Relaxed point defects in Al2GeSe (I-42d)

Each is one defect in a periodic cell, named by the atoms that it adds and removes. Nearby atoms may have rearranged, and its site needn't be the most stable one. Unless it was free, the lattice is the bulk crystal's, which may come from another functional.

Al in place of one Se atom (Al25Ge12Se11, charge +2, atomic moments summing to 0.4 μB), loosely relaxed in r2SCAN+rVV10:
48
Lattice="2.8534 -8.5601 -5.7731 2.8534 8.5601 -5.7731 8.5601 -2.8534 5.7731" pbc="T T T"
Ge 5.537 -2.798 -8.729
Al 7.452 -1.737 -7.644
Al 4.237 1.54 -7.372
Al 4.294 -4.174 -7.142
Al 5.056 -0.866 -6.517
Ge 8.533 -2.795 -5.787
Se 5.692 5.663 -5.755
Se 5.751 -5.632 -5.72
Ge 3.102 -2.532 -5.715
Ge 8.317 2.522 -5.663
Al 12.841 -4.184 -4.462
Al 9.907 -1.261 -4.484
Al 4.196 -7.096 -4.377
Al 6.77 0.957 -4.369
Al 7.268 -4.22 -4.254
Al 4.181 4.251 -4.323
Al 4.585 -1.157 -3.945
Se 11.294 -2.761 -3.059
Se 5.785 -8.517 -3.027
Ge 2.877 -5.653 -2.949
Ge 8.52 -0.053 -2.913
Se 5.623 2.83 -2.878
Se 11.391 2.82 -2.89
Ge 8.524 5.7 -2.902
Ge 8.598 -5.664 -2.814
Ge 2.803 0.033 -2.762
Se 5.761 -2.942 -2.692
Al 9.994 -10.073 -1.497
Al 9.928 1.298 -1.474
Al 7.091 4.349 -1.491
Al 7.108 -6.999 -1.416
Al 4.26 -4.488 -1.35
Al 10.018 -4.252 -1.439
Al 1.405 -1.427 -1.418
Al 7.237 -1.404 -1.354
Al 4.269 1.37 -1.364
Se 8.682 -8.442 -0.052
Ge 0.029 0.046 -0.05
Ge 11.379 -0.054 0.01
Ge 5.782 0.024 -0.029
Se 8.517 2.858 -0.034
Se 8.51 -2.955 0.118
Al 10.201 -6.953 1.44
Al 4.437 -1.43 1.353
Al 6.84 -4.463 1.472
Al 10.048 -1.467 1.487
Al 7.029 1.447 1.484
Se 8.585 0.041 2.921

Al in place of one Se atom (Al25Ge12Se11, charge -2, atomic moments summing to 0.4 μB), relaxed in r2SCAN+rVV10:
48
Lattice="2.8534 -8.5601 -5.7731 2.8534 8.5601 -5.7731 8.5601 -2.8534 5.7731" pbc="T T T"
Ge 5.681 -2.926 -8.731
Al 6.971 -1.437 -7.298
Al 4.386 1.354 -7.314
Al 4.237 -4.178 -7.241
Se 5.681 -5.726 -5.827
Ge 8.446 -2.799 -5.834
Se 11.364 -0.036 -5.803
Ge 2.968 2.754 -5.821
Se 5.704 5.681 -5.763
Ge 14.222 -2.86 -5.731
Al 5.693 -0.013 -5.633
Al 7.196 -4.28 -4.364
Al 4.2 -1.507 -4.359
Al 9.793 -1.428 -4.357
Al 4.167 -7.111 -4.334
Al 12.88 -4.314 -4.322
Al 7.195 1.445 -4.324
Al 4.198 4.207 -4.34
Se 5.71 -8.562 -2.954
Se 11.324 -2.878 -2.974
Ge 2.824 -5.668 -2.922
Ge 8.532 -5.728 -2.932
Ge 2.817 -0.097 -2.885
Ge 8.593 0.049 -2.872
Se 11.406 2.849 -2.87
Se 5.682 -2.94 -2.849
Se 5.723 2.897 -2.825
Al 7.098 -7.034 -1.459
Al 9.963 -4.394 -1.483
Al 7.136 -1.337 -1.514
Al 4.258 1.3 -1.506
Al 9.977 -10.094 -1.449
Al 4.29 -4.444 -1.415
Al 1.391 -1.332 -1.391
Al 10.048 1.272 -1.405
Al 7.094 4.423 -1.419
Ge 5.704 -0.016 -0.06
Ge 5.75 -5.697 0.05
Ge 11.339 -5.741 -0.027
Se 8.574 -2.839 -0.03
Se 8.545 2.835 -0.034
Al 10.032 -7.146 1.399
Al 7.068 -4.251 1.433
Al 10.142 -1.462 1.425
Al 4.383 -1.419 1.414
Al 7.022 1.405 1.406
Se 8.554 -0.035 2.84
Ge 5.696 -2.852 2.878

Se in place of one Ge atom (Al64Ge31Se33, charge +2), relaxed in r2SCAN+rVV10:
128
Lattice="11.4134 11.4134 0 -11.4134 11.4134 0 0 11.4134 11.5461" pbc="T T T"
Ge -5.704 5.71 0.008
Ge 0.001 5.731 0.004
Se -2.849 8.56 0.002
Se 2.854 8.56 0.004
Ge 0.003 11.416 0
Se -2.847 14.263 0.003
Se 2.856 14.261 0
Se 8.579 14.255 0.016
Ge 0.004 17.099 0.002
Se 2.84 19.98 0.007
Al -1.332 4.326 1.442
Al -4.375 7.146 1.441
Al -7 9.991 1.43
Al -1.328 9.992 1.441
Al 4.364 9.987 1.443
Al -4.362 12.843 1.449
Al 1.33 12.837 1.444
Al 6.998 12.843 1.437
Al -1.333 15.681 1.449
Al 4.375 15.684 1.434
Al 1.332 18.506 1.441
Al 1.334 7.148 1.453
Al -10.008 12.933 1.526
Al -7.025 15.71 1.467
Al -4.391 18.532 1.473
Al -1.413 21.309 1.528
Se -2.861 5.712 2.887
Se 2.847 5.707 2.888
Ge -0.006 8.567 2.889
Ge 5.693 8.566 2.888
Se -8.576 11.406 2.85
Se -2.853 11.414 2.887
Se 2.853 11.412 2.887
Se 8.568 11.421 2.857
Ge -5.699 14.267 2.887
Ge 0.005 14.268 2.889
Ge 5.703 14.275 2.897
Ge 11.357 14.266 2.887
Se -2.85 17.116 2.888
Se 2.858 17.117 2.88
Ge 0.048 19.977 2.886
Ge 5.705 19.977 2.895
Al -1.419 7.228 4.331
Al -4.273 9.9 4.329
Al 1.43 9.89 4.32
Al -1.425 12.936 4.321
Al 4.276 12.926 4.33
Al -7.115 12.952 4.343
Al -9.975 15.589 4.319
Al -4.279 15.596 4.339
Al 1.425 15.6 4.326
Al 7.134 15.603 4.332
Al -7.132 18.639 4.341
Al -1.438 18.647 4.322
Al 4.281 18.64 4.33
Al -4.298 21.281 4.346
Al 1.431 21.321 4.359
Al -1.433 24.334 4.366
Ge -2.85 8.559 5.77
Ge 2.851 8.57 5.773
Se -5.69 11.415 5.786
Se 0.007 11.412 5.771
Ge -2.844 14.262 5.773
Ge 2.861 14.281 5.769
Ge 8.554 14.275 5.779
Se -5.703 17.116 5.774
Se 0.002 17.13 5.761
Se 5.711 17.122 5.776
Ge -2.844 19.98 5.773
Ge 2.863 19.977 5.774
Se -5.714 22.823 5.787
Se 0 22.824 5.778
Ge 2.848 25.675 5.77
Se 0.006 28.517 5.765
Al -1.502 9.983 7.188
Al 1.514 12.848 7.181
Al -4.171 12.85 7.223
Al -7.227 15.689 7.208
Al -1.54 15.712 7.204
Al 4.189 15.699 7.219
Al -9.867 18.528 7.2
Al -4.182 18.545 7.205
Al 1.515 18.557 7.213
Al 7.231 18.551 7.214
Al -7.236 21.388 7.227
Al -1.526 21.4 7.23
Al 4.185 21.407 7.22
Al -4.183 24.251 7.219
Al 1.525 24.254 7.224
Al -1.515 27.103 7.223
Ge 2.854 11.469 8.661
Se 0.013 14.253 8.687
Se 5.712 14.274 8.66
Ge -2.85 17.132 8.662
Ge 2.856 17.131 8.651
Ge 8.557 17.125 8.655
Se -5.704 19.977 8.652
Se -0.003 19.975 8.656
Se 5.704 19.969 8.659
Ge -2.852 22.835 8.661
Ge 2.85 22.826 8.66
Ge 8.567 22.779 8.665
Se 0 25.677 8.657
Se 5.707 25.671 8.654
Ge 2.852 28.524 8.659
Se -0.003 31.396 8.692
Al -1.516 12.83 10.021
Al -9.891 21.417 10.02
Al -4.293 15.799 10.078
Al 1.429 15.831 10.112
Al -7.115 18.438 10.074
Al -1.428 18.466 10.102
Al 4.271 18.458 10.109
Al -4.265 21.49 10.097
Al 1.425 21.497 10.105
Al 7.094 21.494 10.106
Al -7.088 24.164 10.105
Al -1.422 24.156 10.105
Al 4.269 24.161 10.095
Al -4.265 27.201 10.112
Al 1.431 27.186 10.1
Al -1.422 29.829 10.115
Se -0.002 11.41 11.543
Se 2.845 14.248 11.534
Ge 5.709 17.124 11.538
Se 8.574 19.988 11.541
Ge -5.682 22.831 11.542
Ge 5.689 22.83 11.543

Ge in place of one Se atom (Al64Ge33Se31, charge -2), relaxed in r2SCAN+rVV10:
128
Lattice="11.4134 11.4134 0 -11.4134 11.4134 0 0 11.4134 11.5461" pbc="T T T"
Ge -5.704 5.712 0
Ge -5.714 11.411 0.006
Ge 5.72 11.419 0.008
Se -8.567 14.258 0.012
Se 8.561 14.264 0.007
Se -2.848 19.967 0.006
Se 2.854 19.973 0.01
Ge -0.001 22.83 0.026
Al -1.309 4.292 1.439
Al -4.371 7.141 1.444
Al 1.337 7.129 1.44
Al -1.318 9.99 1.426
Al 4.382 9.98 1.432
Al -4.385 12.846 1.438
Al 1.32 12.838 1.431
Al -7.036 15.689 1.442
Al -1.337 15.694 1.431
Al 4.374 15.69 1.437
Al -4.382 18.544 1.445
Al 1.31 18.538 1.447
Al -7.05 10.013 1.461
Al -10.097 12.846 1.5
Al 7.049 12.823 1.463
Al -1.321 21.39 1.485
Se -2.857 5.71 2.883
Se 2.849 5.698 2.884
Ge -5.711 8.563 2.882
Ge -0.001 8.559 2.884
Ge 5.701 8.561 2.889
Se -2.855 11.409 2.879
Se 2.852 11.411 2.879
Se 8.545 11.413 2.871
Ge -5.712 14.264 2.892
Ge -0.002 14.273 2.884
Ge 5.707 14.272 2.882
Ge 11.361 14.279 2.906
Se -2.857 17.115 2.878
Se 2.857 17.112 2.882
Ge 0.041 19.968 2.902
Se 2.856 22.813 2.882
Al -1.42 7.22 4.336
Al -4.29 9.892 4.332
Al 1.43 9.887 4.326
Al -7.165 12.94 4.325
Al -1.431 12.939 4.325
Al 4.29 12.934 4.331
Al -9.984 15.554 4.336
Al -4.282 15.6 4.322
Al 1.421 15.606 4.335
Al 7.126 15.603 4.342
Al -7.138 18.636 4.323
Al 4.287 18.639 4.343
Al -1.436 18.68 4.329
Al -4.256 21.293 4.321
Al 1.354 21.376 4.422
Al -1.364 24.267 4.412
Ge 8.561 14.283 5.736
Ge 2.858 19.963 5.743
Ge -2.853 8.561 5.771
Se 0.001 11.41 5.775
Ge -2.854 14.271 5.773
Ge 2.856 14.27 5.77
Se -5.707 17.119 5.766
Se 0.001 17.125 5.778
Se 5.709 17.118 5.781
Ge -8.558 19.975 5.775
Ge -2.866 19.975 5.803
Se -5.698 22.823 5.767
Ge -0.001 22.832 5.773
Se 5.702 22.824 5.773
Ge 2.868 25.683 5.807
Se 0.001 28.524 5.78
Al -1.443 21.465 7.127
Al 1.449 24.183 7.129
Al -1.529 9.983 7.225
Al -4.191 12.837 7.209
Al 1.529 12.844 7.219
Al -7.226 15.701 7.206
Al -1.523 15.703 7.217
Al 4.191 15.689 7.226
Al -9.89 18.538 7.213
Al -4.187 18.543 7.2
Al 7.231 18.545 7.221
Al 1.536 18.572 7.221
Al -7.222 21.406 7.214
Al 4.147 21.392 7.219
Al -4.139 24.259 7.208
Al -1.53 27.074 7.224
Ge -2.859 22.781 8.639
Ge 2.866 22.876 8.646
Se -5.702 14.27 8.662
Se -0.002 14.264 8.663
Ge -2.856 17.128 8.664
Ge 2.852 17.117 8.658
Ge 8.563 17.118 8.656
Se -5.712 19.97 8.661
Se -0.002 19.962 8.666
Se 5.708 19.967 8.663
Ge -8.559 22.829 8.665
Ge 8.555 22.831 8.665
Se -5.703 25.673 8.659
Se 0.012 25.687 8.665
Ge 2.854 28.536 8.667
Se 0 31.384 8.664
Al -1.425 12.736 10.118
Al -4.273 15.788 10.106
Al 1.435 15.791 10.113
Al 4.28 18.445 10.102
Al -7.138 18.458 10.107
Al -1.404 18.465 10.083
Al -9.989 21.506 10.12
Al -4.286 21.518 10.101
Al 1.44 21.505 10.054
Al 7.133 21.487 10.109
Al -1.432 24.144 10.052
Al 4.294 24.139 10.105
Al -7.131 24.165 10.11
Al -4.277 27.2 10.102
Al 1.408 27.189 10.086
Al -1.432 29.855 10.109
Ge -0.002 17.133 11.536
Ge 5.707 17.117 11.544
Se -2.849 19.972 11.54
Se 2.855 19.974 11.541
Ge 0.005 22.828 11.519
Se -2.849 25.667 11.538
Se 2.856 25.676 11.54
Ge 0.007 28.527 11.537
